Relaxed structures: Im-3m Na(110) on I4/mmm La2BiO2(101)

12 cells of Na(110) on 5 of La2BiO2(101), with [001] along [1-5-1]; the film is strained by +1.4% and −1.0% in the plane and +0.1% along its normal. The learned potential PET-MAD placed the film on the substrate, for up to three pairs of terminations. DFT then relaxed up to 6 Å on each side of the interface, with the rest of the substrate held and the rest of the film rigid, and the same atoms of each slab alone.

The interface (Bi15La30Na48O30), relaxed in r2SCAN+rVV10:
123
Lattice="-10.1445 -7.3502 0 10.1445 -7.3502 0 0 0 35.84" pbc="T T F"
O -6.088 -7.838 7.011
O -2.03 -7.838 7.011
O 2.028 -7.838 7.011
O 6.086 -7.838 7.011
O -0.001 -0.488 7.011
La -8.117 -6.81 7.429
La -4.06 -6.81 7.429
La -0.002 -6.81 7.429
La 4.056 -6.81 7.429
La 8.114 -6.81 7.429
La -6.088 -9.57 8.692
La -2.03 -9.57 8.692
La 2.028 -9.57 8.692
La 6.085 -9.57 8.692
La -0.001 -2.219 8.692
O -8.118 -8.414 8.97
O -4.06 -8.414 8.97
O -0.002 -8.414 8.97
O 4.055 -8.414 8.97
O 8.113 -8.414 8.97
Bi -0.002 -12.284 9.538
Bi -6.089 -4.934 9.538
Bi -2.031 -4.934 9.538
Bi 2.027 -4.934 9.538
Bi 6.084 -4.934 9.538
O -6.087 -8.978 10.911
O -2.029 -8.978 10.911
O 2.029 -8.978 10.911
O 6.086 -8.978 10.911
O 0 -1.628 10.911
La -8.117 -7.819 11.342
La -4.059 -7.819 11.342
La -0.001 -7.819 11.342
La 4.057 -7.819 11.342
La 8.114 -7.819 11.342
La -2.029 -10.85 12.447
La 2.029 -10.829 12.46
La -4.068 -3.45 12.506
La -0.003 -3.459 12.496
La 4.064 -3.487 12.479
O -4.056 -9.665 12.836
O -0.003 -9.659 12.826
O 4.051 -9.637 12.854
O -2.034 -2.284 12.87
O 2.035 -2.296 12.859
Bi 0.125 -13.627 13.721
Bi -5.88 -6.27 13.815
Bi -2.115 -6.258 13.843
Bi 1.812 -6.258 13.815
Bi 6.015 -6.283 13.764
O -2.03 -10.344 14.761
O 2.035 -10.328 14.775
O 6.069 -10.259 14.838
O -0.003 -2.908 14.818
O 4.068 -2.948 14.802
La -4.034 -9.186 15.215
La -0.004 -9.212 15.208
La 4.026 -9.141 15.231
La -2.04 -1.757 15.213
La 2.042 -1.784 15.204
La -2.035 -12.232 16.155
La 2.038 -12.194 16.206
La 4.069 -4.782 16.268
La -0.001 -4.698 16.331
La -4.074 -4.704 16.371
O -0.001 -11.139 16.621
O -4.015 -11.08 16.704
O 4.005 -11.016 16.749
O 2.056 -3.631 16.748
O -2.048 -3.59 16.776
Bi 0.018 -0.049 17.898
Bi -1.624 -7.556 18.019
Bi -5.635 -7.497 18.045
Bi 1.631 -7.542 17.998
Bi 5.648 -7.472 18.053
Na 2.255 -2.35 18.635
Na -0.026 -10.471 18.727
Na -3.785 -9.996 18.718
Na -2.233 -2.305 18.661
Na 3.763 -9.942 18.778
Na -7.826 -6.239 19.905
Na 7.87 -6.172 19.852
Na 3.538 -6.115 20.049
Na -3.563 -6.26 20.133
Na -0.077 -5.261 20.081
Na 0.095 -8.272 20.754
Na 0.042 -1.263 20.861
Na 5.657 -8.522 21.442
Na -5.614 -8.76 21.451
Na 1.377 -11.214 22.747
Na -2.142 -10.104 22.747
Na 1.763 -3.923 22.921
Na 5.213 -5.04 23.017
Na -5.274 -4.833 22.97
Na -1.857 -3.001 23.015
Na 2.279 -7.659 23.202
Na -1.616 -6.491 23.262
Na 8.592 -6.433 23.258
Na -8.209 -7.474 23.392
Na 0.08 -12.483 26.025
Na -3.301 -11.258 26.025
Na 3.462 -10.033 26.025
Na 0.08 -8.808 26.025
Na -3.301 -7.583 26.025
Na 6.843 -7.583 26.025
Na -6.682 -6.358 26.025
Na 3.462 -6.358 26.025
Na 0.081 -5.133 26.025
Na -3.301 -3.908 26.025
Na 3.462 -2.683 26.025
Na 0.08 -1.458 26.025
Na 1.772 -11.254 28.985
Na -1.61 -10.029 28.985
Na -4.991 -8.804 28.985
Na 5.153 -8.804 28.985
Na -8.373 -7.579 28.985
Na 1.772 -7.579 28.985
Na -1.61 -6.354 28.985
Na 8.534 -6.354 28.985
Na -4.992 -5.129 28.985
Na 5.153 -5.129 28.985
Na 1.772 -3.904 28.985
Na -1.61 -2.679 28.985

The strained slab of Im-3m Na(110) alone (Na48), relaxed in r2SCAN+rVV10:
48
Lattice="-10.1445 -7.3502 0 10.1445 -7.3502 0 0 0 22.4" pbc="T T F"
Na 0.088 -12.474 6.759
Na -3.294 -11.249 6.759
Na 3.469 -10.024 6.759
Na 0.088 -8.799 6.759
Na -3.294 -7.574 6.759
Na 6.851 -7.574 6.759
Na -6.675 -6.349 6.759
Na 3.469 -6.349 6.759
Na 0.088 -5.124 6.759
Na -3.294 -3.899 6.759
Na 3.469 -2.674 6.759
Na 0.088 -1.448 6.759
Na 1.779 -11.249 9.722
Na -1.603 -10.024 9.722
Na -4.984 -8.799 9.722
Na 5.16 -8.799 9.722
Na -8.366 -7.574 9.722
Na 1.779 -7.574 9.722
Na -1.603 -6.349 9.722
Na 8.542 -6.349 9.722
Na -4.984 -5.124 9.722
Na 5.16 -5.124 9.722
Na 1.779 -3.899 9.722
Na -1.603 -2.673 9.722
Na 0.089 -12.479 12.681
Na -3.293 -11.254 12.681
Na 3.47 -10.029 12.681
Na 0.089 -8.804 12.681
Na -3.293 -7.579 12.681
Na 6.852 -7.579 12.681
Na -6.674 -6.354 12.681
Na 3.47 -6.354 12.681
Na 0.089 -5.129 12.681
Na -3.293 -3.904 12.681
Na 3.47 -2.679 12.681
Na 0.089 -1.454 12.681
Na 1.78 -11.25 15.641
Na -1.602 -10.025 15.641
Na -4.983 -8.8 15.641
Na 5.161 -8.8 15.641
Na -8.365 -7.575 15.641
Na 1.78 -7.575 15.641
Na -1.602 -6.35 15.641
Na 8.543 -6.35 15.641
Na -4.983 -5.125 15.641
Na 5.161 -5.125 15.641
Na 1.78 -3.9 15.641
Na -1.602 -2.675 15.641

The interface (Bi15La30Na48O30), relaxed in r2SCAN+rVV10:
123
Lattice="-10.1445 -7.3502 0 10.1445 -7.3502 0 0 0 34.56" pbc="T T F"
Bi -4.062 -11.684 6.784
Bi -0.004 -11.684 6.784
Bi 4.054 -11.684 6.784
Bi -2.033 -4.334 6.784
Bi 2.025 -4.334 6.784
O -6.085 -8.105 6.903
O -2.028 -8.105 6.903
O 2.03 -8.105 6.903
O 6.088 -8.105 6.903
O 0.001 -0.755 6.903
La -8.114 -7.08 7.086
La -4.057 -7.08 7.086
La 0.001 -7.08 7.086
La 4.059 -7.08 7.086
La 8.117 -7.08 7.086
La -6.087 -9.683 8.582
La -2.029 -9.683 8.582
La 2.029 -9.683 8.582
La 6.087 -9.683 8.582
La 0 -2.332 8.582
O -8.115 -8.489 8.939
O -4.057 -8.489 8.939
O 0.001 -8.489 8.939
O 4.059 -8.489 8.939
O 8.116 -8.489 8.939
Bi 0.001 -12.476 9.694
Bi -6.086 -5.125 9.694
Bi -2.028 -5.125 9.694
Bi 2.03 -5.125 9.694
Bi 6.088 -5.125 9.694
O -6.085 -9.055 10.922
O -2.027 -9.055 10.922
O 2.03 -9.055 10.922
O 6.088 -9.055 10.922
O 0.001 -1.705 10.922
La -8.116 -7.897 11.195
La -4.058 -7.897 11.195
La 0 -7.897 11.195
La 4.058 -7.897 11.195
La 8.116 -7.897 11.195
La -2.028 -10.89 12.358
La 2.03 -10.869 12.362
La -4.058 -3.497 12.391
La 0.005 -3.505 12.382
La 4.062 -3.529 12.355
O -4.054 -9.745 12.818
O -0.003 -9.731 12.817
O 4.059 -9.711 12.829
O -2.024 -2.354 12.824
O 2.034 -2.366 12.825
Bi 0.132 -13.69 13.841
Bi 6.04 -6.344 13.837
Bi -5.789 -6.333 13.916
Bi -2.139 -6.323 13.929
Bi 1.779 -6.34 13.9
O 2.043 -10.269 14.739
O 4.046 -2.942 14.738
O -2.023 -10.31 14.756
O 6.112 -10.188 14.793
O -0.014 -2.866 14.775
La -2.02 -1.682 15.003
La -4.054 -9.21 15.068
La -0.002 -9.178 15.057
La 4.045 -9.096 15.051
La 2.045 -1.774 15.052
La -2.015 -12.113 16.145
La 2.063 -12.065 16.133
La 4.028 -4.755 16.112
La -0.017 -4.61 16.24
La -4.029 -4.557 16.281
O -4.084 -11.093 16.637
O 0.037 -11.037 16.643
O 4.059 -10.939 16.679
O 2.024 -3.628 16.671
O -1.995 -3.485 16.871
Na -1.704 -1.739 18.549
Na -2.023 -7.89 18.73
Na 0.232 -10.404 18.836
Na -4.268 -10.701 18.873
Na 4.011 -10.535 18.93
Na -5.483 -7.236 18.919
Na 1.745 -7.07 18.931
Na 2.057 -3.019 18.874
Na 5.355 -7.292 19.025
Na -8.853 -6.948 19.213
Na -2.073 -4.676 19.296
Na -1.781 -13.139 19.846
Na 3.432 -5.155 21.678
Na -0.204 -7.696 21.905
Na -6.876 -5.214 21.864
Na 0.039 -4.095 21.943
Na -3.546 -2.673 21.88
Na -3.255 -10.102 22.009
Na -6.734 -8.91 21.955
Na 3.176 -8.816 21.975
Na -3.562 -6.427 21.972
Na -0.139 -0.588 22.104
Na 0.052 -11.406 22.158
Na 6.53 -6.478 22.321
Na -1.786 -12.588 24.892
Na 1.596 -10.138 24.892
Na -1.786 -8.913 24.892
Na -5.167 -7.688 24.892
Na 4.977 -7.688 24.892
Na -8.549 -6.463 24.892
Na 1.596 -6.463 24.892
Na -1.786 -5.238 24.892
Na -5.167 -4.013 24.892
Na 4.977 -4.013 24.892
Na 1.596 -2.788 24.892
Na -1.786 -1.563 24.892
Na -0.095 -11.359 27.852
Na -3.476 -10.134 27.852
Na -6.858 -8.909 27.852
Na 3.287 -8.909 27.852
Na -0.095 -7.684 27.852
Na -3.476 -6.459 27.852
Na 6.668 -6.459 27.852
Na -6.858 -5.234 27.852
Na 3.287 -5.234 27.852
Na -0.095 -4.009 27.852
Na -3.476 -2.784 27.852
Na -0.095 -0.334 27.852
